Relaxed surfaces of Zn12ZrGe5O24 (P1)

Miller indices refer to the conventional cell with roughly a = 8.8 Å, b = 8.8 Å, c = 8.8 Å, alpha = 107.8°, beta = 107.8°, gamma = 107.8°. A slab's termination, or an adsorbate's site, needn't be the most stable one. Unless it was free, the lattice is the bulk crystal's, which may come from another functional.

A (1-10) slab (10 Ge, 48 O, 24 Zn and 2 Zr atoms), relaxed in r2SCAN with the first 42 atoms held:
84
Lattice="8.8588 0 0 -3.5213 8.9102 0 0 0 29.4892" pbc="T T F"
Ge 3.374 2.135 11.822
Zn 2.186 5.152 11.825
Zn 1.013 8.103 11.832
O -0.76 2.295 12.21
O 6.774 5.194 12.228
O 3.123 0.474 12.342
O 2.122 3.252 12.329
O 0.722 6.277 12.361
O 5.617 8.17 12.376
O 4.886 2.711 12.533
O 2.764 8.64 12.615
O 3.782 5.909 12.706
Zn 6.439 1.646 13.018
Zn 5.137 4.563 13.01
Ge 4.108 7.594 13.074
Zn 0.63 2.751 13.502
Zr -0.739 5.699 13.553
Zn -1.813 8.764 13.581
O 0.086 4.244 14.568
O -1.204 7.275 14.626
O 1.219 1.354 14.674
O 4.376 7.701 14.816
O 5.807 4.688 14.938
O 6.701 1.903 14.972
Zn 7.389 0.317 15.908
Zn 5.033 6.246 15.929
Ge 6.254 3.299 15.954
Ge 1.48 1.44 16.409
Zn 0.41 4.394 16.478
Zn -0.825 7.419 16.529
O 2.835 0.418 16.836
O 1.774 3.091 16.92
O 4.887 2.809 16.96
O 0.68 6.26 16.987
O -0.011 0.824 17.095
O -1.34 3.766 17.071
O 3.488 5.778 17.091
O 2.44 8.523 17.086
O -2.482 6.703 17.261
Zn 4.59 0.958 17.519
Zn 3.426 3.896 17.64
Ge 2.212 6.865 17.633
O 3.538 5.46 7.546
O 2.916 0.139 7.85
O 0.183 6.265 7.864
Zn 1.758 5.442 8.174
Ge -0.09 7.688 8.782
Zn 2.328 1.432 8.987
Ge 4.162 5.748 9.135
O 4.477 7.469 9.53
O 5.584 4.794 9.562
Zn 3.054 8.694 9.614
Zn 5.406 2.941 9.725
O 6.82 1.683 9.813
O -0.232 3.966 9.885
O 1.271 8.198 9.865
O 0.734 1.23 9.99
O 2.686 5.284 9.995
O -1.276 7.238 10.04
O 3.651 2.273 10.089
Zn -1.49 5.337 10.328
Ge -0.504 2.384 10.471
Zn -2.842 8.216 10.481
Zn 8.409 0.833 18.988
Zn 7.092 3.745 18.994
Ge 6.089 6.655 18.994
O 1.997 6.708 19.37
O 4.321 0.739 19.467
O 3.063 3.622 19.506
O 0.116 4.286 19.455
O 4.84 7.806 19.455
O 7.004 1.94 19.61
O 5.881 5.075 19.602
Zn 0.182 6.154 19.638
O -1.243 7.383 19.632
Zn 2.515 0.386 19.651
O 1.116 1.597 19.886
Ge 1.451 3.343 20.118
Zn 3.309 7.48 20.536
Zr 5.607 1.36 20.895
Zn 3.458 3.53 21.848
O 1.672 3.811 21.792
O 2.717 8.669 21.765
O 4.992 2.718 22.135

A (10-1) slab (10 Ge, 48 O, 24 Zn and 2 Zr atoms), relaxed in r2SCAN with the first 42 atoms held:
84
Lattice="8.924 0 0 3.4015 8.9566 0 0 0 29.2811" pbc="T T F"
Ge 5.543 2.11 11.824
Zn 7.864 8.062 11.811
Zn 6.804 5.051 11.927
O 9.77 2.244 12.226
O 5.804 0.442 12.334
O 4.981 5.882 12.335
O 3.196 8.151 12.347
O 6.793 3.184 12.429
O 10.84 5.265 12.429
O 4.004 2.693 12.465
O 8.203 6.263 12.469
O 6.081 8.586 12.518
Zn 2.514 1.541 12.947
Ge 4.726 7.536 12.935
Zn 3.639 4.538 12.968
Zn 8.383 2.705 13.495
Ge 9.539 5.735 13.497
Zn 10.655 8.694 13.505
O 8.959 4.351 14.404
O 10.039 7.098 14.488
O 7.842 1.216 14.584
O 4.594 7.537 14.697
O 2.37 1.735 14.913
O 3.425 4.477 14.945
Zn 1.772 0.085 15.805
Ge 2.84 3.116 15.899
Zn 3.955 6.124 15.87
Zn 8.737 4.347 16.355
Zn 9.8 7.25 16.448
Zr 7.635 1.296 16.543
O 7.296 3.196 16.861
O 8.317 6.129 16.923
O 6.121 0.12 16.965
O 4.145 2.62 16.985
O 1.518 3.607 16.951
O 6.545 8.367 17.03
O 0.453 0.607 17.103
O 5.458 5.705 17.077
O 2.593 6.627 17.164
Zn 5.583 3.824 17.531
Zn 4.399 0.779 17.588
Ge 6.796 6.723 17.573
O 8.421 6.499 7.916
O 6.176 0.285 7.956
O 6.236 3.97 8.125
Zn 6.47 2.024 8.611
Zn 7.918 4.881 8.743
Ge 8.984 7.866 8.809
Zr 5.065 5.416 9.09
O 4.449 7.405 9.29
Zn 5.832 8.609 9.605
O 1.99 1.571 9.813
O 3.374 4.639 9.794
O 9.258 3.963 9.914
O 7.665 8.46 9.915
O 8.09 1.304 9.953
Zn 3.415 2.758 9.971
O 10.223 7.234 9.975
O 5.264 2.378 10.135
O 6.617 5.644 10.161
Zn 11.792 8.308 10.294
Ge 9.41 2.297 10.485
Zn 10.553 5.394 10.463
Zn 1.949 3.445 18.91
Ge 2.849 6.45 18.902
Zn 0.705 0.493 18.99
O 7.807 1.337 19.175
O 7.069 6.59 19.309
O 6.04 3.615 19.407
O 3.107 4.852 19.421
Zn 6.437 0.024 19.513
O 2.114 1.632 19.536
O 8.995 3.969 19.479
Zn 8.821 5.827 19.519
O 4.064 7.571 19.513
O 4.686 0.697 19.555
O 10.213 7.113 19.551
Ge 7.602 2.974 19.911
Zn 5.723 7.357 20.42
Ge 3.359 1.128 20.714
Zn 5.428 3.051 21.336
O 7.263 2.851 21.608
O 6.234 8.679 21.568
O 3.765 2.474 21.701

A (01-1) slab (10 Ge, 48 O, 24 Zn and 2 Zr atoms), relaxed in r2SCAN with the first 42 atoms held:
84
Lattice="8.79 0 0 -3.4405 8.9417 0 0 0 29.5276" pbc="T T F"
Ge 3.164 2.136 11.742
Zn 2.022 5.114 11.8
Zn 0.85 8.093 11.8
O 1.769 3.159 12.153
O 2.932 0.48 12.304
O -2.009 5.25 12.431
O 0.575 6.266 12.408
O 5.427 8.163 12.382
O 7.815 2.227 12.519
O 4.625 2.748 12.524
O 3.651 5.883 12.644
O 2.577 8.618 12.616
Zn 5.06 4.573 13.033
Zn 6.094 1.586 13.089
Ge 3.919 7.571 13.069
Ge -0.715 5.768 13.505
Zn -1.899 8.734 13.547
Zn 0.452 2.792 13.673
O -0.078 4.463 14.49
O -1.224 7.144 14.485
O 1.062 1.28 14.704
O 4.138 7.656 14.823
O 6.314 1.824 15.021
O 5.352 4.534 14.984
Zn 7.059 0.263 15.897
Zn 4.733 6.132 15.89
Ge 5.846 3.195 16.002
Ge 1.207 1.357 16.463
Zn 0.044 4.383 16.458
Zn -1.088 7.351 16.461
O 2.535 0.312 16.949
O 1.424 3.047 16.877
O 0.341 6.195 17.028
O 8.493 0.754 17.119
O 4.548 2.713 17.084
O 7.145 3.669 17.079
O 3.343 5.575 17.128
O 6.037 6.697 17.226
O 2.247 8.682 17.175
Zn 4.265 0.916 17.698
Zn 3.063 3.766 17.682
Zr 2.025 6.843 17.823
O 3.623 5.278 7.638
O -0.463 8.903 7.683
O 0.242 6.144 7.752
Zn 1.798 5.318 8.123
Ge -0.068 7.545 8.684
Zn 2.462 1.225 8.868
Ge 4.112 5.715 9.244
O 4.393 7.454 9.549
Zn 2.964 8.696 9.606
O 6.696 1.63 9.764
Zn 5.335 2.916 9.757
O 5.486 4.784 9.854
O -1.299 7.191 9.93
O 1.207 8.11 9.852
O 0.943 1.068 9.967
O 3.557 2.271 10.032
O -0.188 4.133 10.013
O 2.58 5.294 10.009
Zn -1.5 5.383 10.496
Zn -2.831 8.164 10.485
Zr -0.386 2.365 10.634
Ge 5.636 6.595 18.934
Zn 7.905 0.675 18.966
Zn 6.596 3.629 18.998
O 4.217 7.631 19.28
O 6.423 1.768 19.458
O 2.56 3.462 19.493
O 5.419 5.015 19.544
O 3.99 0.624 19.672
O -0.372 4.141 19.688
O -1.679 7.313 19.717
Zn 2.155 0.27 19.804
O 1.541 6.527 19.753
O 0.669 1.418 19.919
Zn -0.287 6.018 19.865
Ge 0.982 3.157 20.238
Zn 2.824 7.507 20.705
Ge 5.299 1.296 20.752
Zn 3.284 3.403 21.439
O 5.996 0.038 21.719
O 4.902 2.672 21.695
O 1.477 3.507 21.87

A (010) slab (10 Ge, 48 O, 24 Zn and 2 Zr atoms), relaxed in r2SCAN with the first 42 atoms held:
84
Lattice="8.79 0 0 2.561 8.4805 0 0 0 31.1112" pbc="T T F"
Zn 0.744 0.823 12.096
Ge 9.286 4.146 12.265
O 1.796 5.311 12.432
O 8.934 8.053 12.621
Zn 6.504 5.875 12.667
O 0.964 2.59 12.913
O 4.864 4.811 12.853
O 4.502 2.034 13.208
O 7.989 4.811 13.246
Zn 10.292 6.924 13.484
O 3.229 7.894 13.469
O 6.079 7.455 13.731
Zn 4.982 0.266 13.862
Ge 4.647 3.569 14.07
Ge 4.571 7.727 14.597
Zn 1.71 2.51 14.701
O 3.144 3.807 14.929
Zn 7.706 4.385 15.096
O 5.976 3.43 15.214
O 10.017 6.476 15.357
O 2.229 0.781 15.45
O 5.657 0.223 15.707
O 9.128 3.32 15.819
O 4.303 6.474 15.807
Zn 2.674 5.352 16.015
O 7.433 5.96 16.232
Ge 8.727 7.146 16.358
Zn 5.793 2.011 16.574
Zn 5.712 6.114 17.124
Zn 2.824 0.883 17.307
O 4.128 2.317 17.532
Zr 8.906 2.901 17.724
O 7.222 1.883 17.854
O 2.421 4.621 17.861
O 9.364 7.294 17.987
O 6.004 7.751 18.187
O 1.434 1.641 18.433
O 5.277 4.719 18.407
Ge 3.816 3.732 18.514
O 8.467 4.44 18.847
Zn 9.894 5.718 18.976
Zn 6.925 0.444 19.093
O 3.681 3.128 7.587
Zn 3.221 1.361 7.684
O 5.771 8.109 8.128
O 1.349 2.304 8.46
O 1.602 5.179 8.56
Ge 2.471 3.67 8.726
Zn 2.4 6.685 9.369
Zn 8.884 2.18 9.76
O 9.467 7.361 9.792
Zn 8.522 5.682 9.853
Zr 5.706 7.751 10.023
O 3.977 6.67 10.303
O 3.171 3.625 10.385
O 4.921 0.735 10.454
O 8.734 3.945 10.62
O 6.9 6.307 10.761
Ge 6.464 0.126 10.956
O 2.298 0.79 11.027
O 7.916 1.135 10.953
Zn 3.745 2.06 11.37
Zn 3.539 5.19 11.489
Zn 6.728 4.599 19.729
Ge 6.437 7.949 19.893
O 5.313 0.491 20.039
O 3.52 3.353 20.222
O 10.973 8.276 20.175
Zn 1.166 0.947 20.29
O 6.809 6.371 20.574
Zn 4.875 2.124 20.843
O 1.798 5.642 20.786
O 2.868 0.445 20.897
O 6.496 3.172 21.071
Zn 1.816 3.785 21.101
O 9.317 2.49 21.41
Ge 10.731 7.215 21.565
Zn 7.966 6.296 22.097
Ge 7.83 3.082 22.272
O 9.218 7.655 22.382
O 8.308 4.641 22.803
O 3.039 7.602 22.856
Zn 8.051 0.381 23.491
O 7.379 2.041 23.578

A (10-2) slab (15 Ge, 72 O, 36 Zn and 3 Zr atoms), relaxed in r2SCAN with the first 49 atoms held:
126
Lattice="8.924 0 0 0.6549 15.1364 0 0 0 27.7006" pbc="T T F"
Zn 5.024 13.967 11.567
O 0.649 8.083 11.692
Zn 1.179 9.971 11.739
Zn 7.024 11.237 11.723
O 3.769 12.497 11.715
O 8.827 2.664 11.817
O 5.942 2.198 11.869
Zn 4.477 3.221 12.638
O 8.741 11.022 12.647
Ge 7.472 1.931 12.677
O 5.541 10.469 12.667
O 7.728 0.188 12.921
O 2.025 0.588 12.86
O 5.066 5.033 12.9
O 8.518 5.645 12.947
Zn 1.281 14.399 12.948
Zn 5.961 8.628 12.999
O 2.682 10.166 13.002
Ge 4.02 11.298 12.963
Ge 8.988 7.327 13.172
O 5.317 14.824 13.292
O 7.666 8.253 13.872
Ge 3.361 0.602 14.016
O 4.52 7.848 13.986
Zn 7.04 14.433 14.109
O 7.341 2.756 14.233
Ge 8.944 11.752 14.234
O 3.861 2.271 14.254
Zn 2.807 8.717 14.283
O 1.27 12.984 14.267
O 1.369 7.397 14.365
Zn 7.92 4.604 14.508
O 4.247 12.058 14.527
O 7.406 12.567 14.528
Zr 4.859 6.02 14.594
O 6.601 5.674 15.411
Zn 2.861 13.06 15.433
O 3.345 5.178 15.517
O 9.205 10.517 15.466
Zn 5.915 11.775 15.493
O 3.436 14.94 15.465
Zn 7.864 9.09 15.629
Zn 1.623 6.052 15.759
O 6.172 0.168 15.884
Zn 6.702 2.056 15.931
Zn 3.623 3.322 15.915
O 0.368 4.582 15.907
O 6.081 9.885 16.009
O 3.196 9.42 16.061
O 9.222 10.245 7.411
O 3.456 0.817 7.582
Zn 3.437 2.58 7.932
O 8.22 3.275 8.294
O 2.754 4.187 8.353
Zn 8.057 11.336 8.421
O 5.671 8.181 8.585
Ge 1.003 9.407 8.711
O 8.098 13.109 8.717
O 2.17 8.075 8.832
O 3.017 13.482 8.817
O 5.306 3.012 8.925
Zn 8.777 1.63 9.046
Zn 3.987 7.614 9.034
Ge 3.47 15.111 8.964
Ge 6.817 3.77 9.085
O 8.541 8.205 9.182
O 1.534 1.101 9.619
Ge 6.867 8.626 9.745
O 7.281 0.775 9.815
O 7.109 10.357 9.942
Ge 2.862 4.621 10.017
O 1.504 10.589 9.955
Zn 5.476 1.403 10.115
Zn 0.934 7.044 10.052
O 3.983 5.987 10.173
O 4.018 0.215 10.281
O 7.043 4.949 10.313
Zn 2.342 12.463 10.262
O 1.269 5.265 10.44
Zr 8.213 13.991 10.388
O 3.099 3.314 11.205
O 1.037 13.566 11.202
Zn 5.608 5.974 11.266
O 6.423 7.768 11.251
Zn 1.78 1.857 11.414
Zn 8.71 4.538 11.379
O 6.777 13.145 11.456
O 5.39 3.234 16.749
Zn 1.776 10.472 16.805
O 2.186 2.549 16.939
O 4.973 7.369 16.921
Ge 4.725 9.175 16.904
O 8.258 7.764 17.003
O 8.274 2.168 17.13
Ge 0.632 3.353 17.123
Zn 6.792 6.546 17.103
O 2.346 12.272 17.106
Zn 2.559 0.645 17.249
O 5.834 12.814 17.172
Ge 6.206 14.496 17.333
O 1.935 6.929 17.499
Zn 3.682 6.278 17.836
O 4.287 0.319 18.058
Zn 8.407 0.58 18.162
Ge 0.61 7.833 18.232
O 1.843 14.998 18.34
Ge 5.608 3.836 18.407
O 0.971 9.548 18.404
O 6.786 5.157 18.473
O 4.592 9.8 18.48
O 7.545 14.65 18.554
O 0.827 4.069 18.732
O 4.018 4.641 18.712
Zr 2.355 13.103 18.904
Zn 5.278 11.506 18.967
Zn 8.485 5.358 19.31
Zn 2.56 3.45 19.404
Zn 8.706 10.611 19.374
O 6.039 2.562 19.471
Zn 7.864 13.053 19.469
Zn 4.502 1.458 19.654
O 8.994 7.097 19.696
O 7.064 11.39 19.693
O 4.031 12.73 19.684
O 0.722 12.337 19.753
O 2.881 1.94 20.318

A (21-3) slab (20 Ge, 96 O, 48 Zn and 4 Zr atoms), relaxed in r2SCAN with the first 75 atoms held:
168
Lattice="9.5808 0 0 -3.1801 21.9942 0 0 0 25.0737" pbc="T T F"
O 2.353 2.45 10.363
O 0.653 9.652 10.377
O 7.359 9.734 10.399
O 5.719 2.538 10.561
O 8.657 2.536 10.595
Zn 7.254 6.143 10.857
Zn 0.764 6.208 10.934
Ge -0.757 19.076 10.922
Zn 2.406 19.085 10.927
Zn 5.581 19.08 10.919
O 5.665 7.195 11.035
Zr 4.009 6.154 11.053
O 2.373 7.234 11.131
O -0.811 7.297 11.065
Zn 5.645 9.138 11.081
Zn 2.377 9.18 11.127
O 0.931 14.887 11.12
Ge -0.795 9.052 11.154
Zn 3.992 12.899 11.242
Ge 7.185 12.957 11.237
O 7.184 14.721 11.314
O 3.849 14.881 11.315
Zn 3.964 2.8 11.414
Zn 0.804 2.918 11.442
Zn 0.801 12.863 11.377
Ge 2.387 15.862 11.422
Ge 7.178 2.903 11.478
Zn -0.802 15.827 11.468
Zn 5.577 15.809 11.453
O -2.256 19.416 11.764
O 0.695 19.411 11.855
O 7.167 4.578 12.019
O 5.718 12.33 11.989
O 3.997 19.409 11.957
O -0.949 12.407 12.063
O 3.984 4.561 12.187
O 0.791 4.71 12.199
O 2.431 12.207 12.173
O -0.77 9.391 12.874
O 7.177 1.931 12.956
O 5.586 9.335 13.021
O 2.434 9.524 13.043
O 2.341 16.546 13.05
O 0.946 1.836 13.086
O 3.821 1.754 13.065
O 5.707 16.634 13.248
O -0.935 16.632 13.282
Zn -2.339 20.239 13.544
Zn -0.831 11.182 13.606
Ge 2.411 11.178 13.609
Zn 5.574 11.187 13.614
Zn 0.752 20.304 13.621
Zr 3.998 20.25 13.74
O 5.654 21.291 13.722
Ge 2.373 1.154 13.842
Zn 8.813 1.239 13.768
Zn 5.546 1.282 13.814
O 4.099 6.989 13.807
O 2.361 21.33 13.818
O -0.822 21.393 13.752
Zn 7.16 5.001 13.929
Ge 0.772 5.059 13.924
O 0.771 6.823 14.001
O 7.017 6.983 14.002
Zn 3.969 4.965 14.064
Zn -0.835 7.91 14.14
Ge 5.555 7.964 14.109
Zn 3.952 16.896 14.102
Zn 0.793 17.014 14.129
Zn 2.366 7.929 14.155
Ge -2.415 17 14.165
O 0.912 11.518 14.451
O 3.863 11.513 14.542
O 7.165 11.51 14.644
O 8.887 4.432 14.676
O 1.43 13.788 7.071
O 4.022 21.591 7.314
Zn 7.713 1.399 7.622
Zn 4.625 1.621 7.588
O 6.133 2.585 7.567
O 2.807 2.588 7.757
O 9.008 2.76 7.767
O -0.711 11.419 7.757
O 0.674 18.344 7.756
O 5.463 15.789 7.943
O 4.171 18.446 7.902
O 5.579 10.362 8.042
O 2.613 10.785 7.99
O -2.528 18.378 8.029
Zr -0.156 13.406 8.051
Zn 2.659 12.948 8.162
O 3.653 0.205 8.333
O -1.084 15.227 8.277
Zn -0.824 17.235 8.329
Ge 5.626 17.437 8.44
Zn 2.312 17.783 8.422
Zn 0.7 20.227 8.352
Ge 4.044 20.262 8.4
O 0.807 0.378 8.6
Zn 7.263 10.891 8.64
Zn 0.83 10.713 8.735
Zn -2.444 20.435 8.681
Ge 2.244 1.261 8.803
Zn 6.698 14.658 8.763
Zn 5.699 3.892 8.92
Zn 2.474 4.105 8.896
Ge 4.142 10.788 8.854
Ge 8.834 3.811 9.084
O 2.499 20.04 9.22
O 7.425 4.832 9.291
O 4.12 12.551 9.315
O 0.707 4.771 9.424
O 4.113 5.011 9.362
O 0.973 12.647 9.512
O 7.232 12.859 9.465
O 5.379 20.378 9.504
O -0.777 20.184 9.597
O 5.571 17.313 10.213
O 2.475 17.203 10.28
O 4.005 9.86 10.363
O -0.746 17.417 10.356
O 5.594 4.134 14.673
O 2.221 4.493 14.726
O -2.458 18.676 14.72
O 3.844 18.653 14.838
O 0.828 18.787 14.862
O 2.47 1.338 15.584
O 7.125 16.058 15.633
O 8.783 1.29 15.739
O 5.662 1.508 15.736
O 5.579 8.839 15.683
O -0.482 9.247 15.672
O 2.381 9.245 15.747
O 0.853 15.848 15.705
O 3.829 15.943 15.849
Ge 0.942 10.229 15.978
Zn 4.091 10.202 16.112
Zn 7.253 9.628 16.227
Ge 5.686 21.67 16.205
Ge 5.605 3.277 16.264
Zn -0.884 15.346 16.295
Zn 2.403 21.761 16.337
O 4.177 20.794 16.432
Zn -0.713 21.644 16.393
Zn 2.367 3.341 16.53
Zn 8.805 3.449 16.603
Zr 6.818 12.444 16.594
Ge 0.773 18.816 16.619
Ge 2.304 15.942 16.661
Zn 4.086 18.621 16.733
O -2.474 20.81 16.703
Zn -2.417 18.687 16.751
O -0.981 13.6 16.896
O 0.929 20.61 16.873
O 4.129 3.596 17.042
O 4.859 11.702 16.995
Zn 5.619 15.99 16.981
O 7.045 3.657 17.086
O 2.199 17.761 17.197
O 1.315 11.295 17.267
Zn 0.755 13.053 17.263
Zn 3.984 13.35 17.281
O 5.73 14.159 17.323
O -0.655 18.178 17.302
O 0.802 3.224 17.405
O 7.53 10.971 17.508
O 2.301 14.361 17.523
O 5.608 17.839 17.461

A (1-32) slab (20 Ge, 96 O, 48 Zn and 4 Zr atoms), relaxed in r2SCAN with the first 77 atoms held:
168
Lattice="9.5808 0 0 -3.0571 21.6386 0 0 0 25.1206" pbc="T T F"
O 2.442 2.419 10.416
O 0.704 9.578 10.433
O 2.546 16.891 10.385
O -0.659 17.104 10.352
O 7.367 9.745 10.534
O 8.644 2.415 10.644
O 5.73 2.518 10.613
Zn 0.808 6.16 10.808
Ge 4.021 6.053 10.866
Zn 7.229 6.077 10.896
Ge -0.684 18.767 10.908
O 2.563 7.031 11.001
O 5.501 7.002 10.982
O -0.804 7.247 11.023
Zn 2.489 18.727 11.033
Zn 5.756 18.788 11.019
Ge -0.758 9 11.233
Zn 2.433 9 11.171
Zn 5.634 8.977 11.179
Zr 7.277 12.552 11.17
Zn 4.032 12.629 11.276
Zn 0.941 12.727 11.258
O 7.277 14.517 11.32
Zn 0.813 2.786 11.379
O 3.974 14.605 11.373
O 1.023 14.682 11.422
Zn 4.004 2.885 11.478
Ge 7.196 2.862 11.531
Zn -0.72 15.583 11.547
Ge 2.522 15.582 11.542
Zn 5.685 15.573 11.548
O 0.764 19.145 11.814
O -2.111 19.086 11.874
O 0.828 4.618 11.957
O 4.12 19.151 12.021
O 7.216 4.533 12.079
O 4.011 4.755 12.054
O 5.64 11.95 12.071
O -0.648 12.053 12.084
O 2.457 11.976 12.158
O 7.195 1.923 13.026
O -0.727 9.269 12.963
O 5.702 9.155 13.116
O 2.497 9.368 13.083
O 2.542 16.322 13.147
O 3.861 1.842 13.164
O 0.942 2.009 13.266
O 5.829 16.421 13.345
O -0.838 16.318 13.375
Zn 0.907 20.063 13.539
Ge 2.473 11.031 13.639
Zn -2.253 19.98 13.628
Ge 4.121 19.956 13.597
O 2.662 20.934 13.733
O 5.6 20.905 13.714
Zn 5.645 10.991 13.765
Zn -0.668 11.053 13.75
O -0.705 21.15 13.754
Zn 8.79 1.242 13.911
Zn 5.589 1.264 13.903
Zr 0.853 4.816 13.901
Ge 2.398 1.264 13.964
Zn 7.188 4.893 14.007
Zn 4.097 4.991 13.989
O 0.852 6.782 14.051
O 7.131 6.87 14.104
Zn 0.912 16.689 14.11
O 4.18 6.946 14.154
Zn 4.103 16.788 14.209
Zn -0.739 7.837 14.279
Zn 2.437 7.847 14.279
Ge 5.679 7.846 14.274
Ge -2.285 16.765 14.262
O 3.921 11.41 14.545
O 1.045 11.351 14.606
O 0.927 18.521 14.688
O 7.277 11.416 14.753
O 4.091 21.452 7.163
Zn 7.593 1.602 7.379
Zn 4.612 1.637 7.52
O 6.014 2.736 7.486
O 8.923 2.865 7.642
O -0.769 10.486 7.599
O 7.066 17.502 7.74
O 2.864 2.722 7.751
O 0.903 18.09 7.816
O 4.187 17.699 7.855
O 5.431 10.269 8
O 2.552 10.186 8.062
O 2.317 14.974 8.213
O -0.598 15.077 8.185
O 5.55 15.107 8.191
Zr 4.07 19.828 8.185
O 3.592 0.269 8.32
Zn -0.729 17.219 8.29
Zn 7.207 10.56 8.384
Zn 7.259 14.204 8.447
Zn 2.349 17.02 8.406
Zn 0.774 10.366 8.481
Ge 5.657 16.877 8.48
Zn 0.838 19.939 8.473
Zn 4.038 14.028 8.596
Ge 0.822 14.198 8.626
O 0.76 0.832 8.815
Zn 2.452 4.295 8.765
Ge 2.34 1.461 8.865
Ge 3.999 10.592 8.856
Zn 5.68 3.899 8.98
Ge 8.819 3.781 9.06
Zn -2.399 20.69 9.131
O 7.115 12.54 9.212
O 0.679 4.785 9.255
O 4.097 5.078 9.346
O 0.753 12.665 9.31
O 7.411 4.768 9.353
O 3.903 12.368 9.366
O 2.563 19.837 9.391
O 5.556 19.887 9.424
O -0.821 19.749 9.475
O 5.636 17.015 10.241
O 4.045 9.809 10.473
O 2.508 4.221 14.74
O 8.798 4.157 14.743
O 5.614 4.094 14.772
O -2.297 18.429 14.813
O 4.062 18.662 14.807
O 2.487 1.375 15.7
O -2.17 15.789 15.701
O 5.796 1.509 15.794
O 5.601 8.84 15.802
O -0.565 9.188 15.8
O 3.984 15.591 15.761
O 8.84 1.23 15.872
O 2.297 9.095 15.877
O 1.085 16.007 15.968
Ge 0.904 10.126 16.119
Zn 3.997 10.021 16.183
Ge 7.436 12.492 16.241
O -0.599 13.207 16.194
Zn -0.506 15.034 16.174
Zn 7.24 9.666 16.334
Ge 5.658 3.261 16.374
Ge 5.767 21.318 16.519
Zn 2.485 3.338 16.633
Zn -0.617 21.362 16.563
Zn 2.573 21.53 16.63
Zn 8.824 3.431 16.711
Zn 5.742 15.552 16.702
Zr 1.023 18.446 16.669
O 6.135 13.612 16.799
Ge 2.62 15.684 16.849
Zn 4.314 18.456 16.796
Zn -2.322 18.332 16.866
O -2.353 20.473 16.896
O 1.049 20.47 16.967
O 4.293 20.515 16.988
O 7.077 3.638 17.235
O 4.224 3.426 17.268
O 0.872 3.401 17.438
O 6.975 11.235 17.414
O 2.688 17.414 17.425
O 5.719 17.375 17.372
O -0.594 17.948 17.447
O 0.811 11.132 17.481
O 3.682 11.279 17.62
Zn 2.132 12.46 17.586
Zn 5.218 12.19 17.662
O 2.454 14.304 17.847
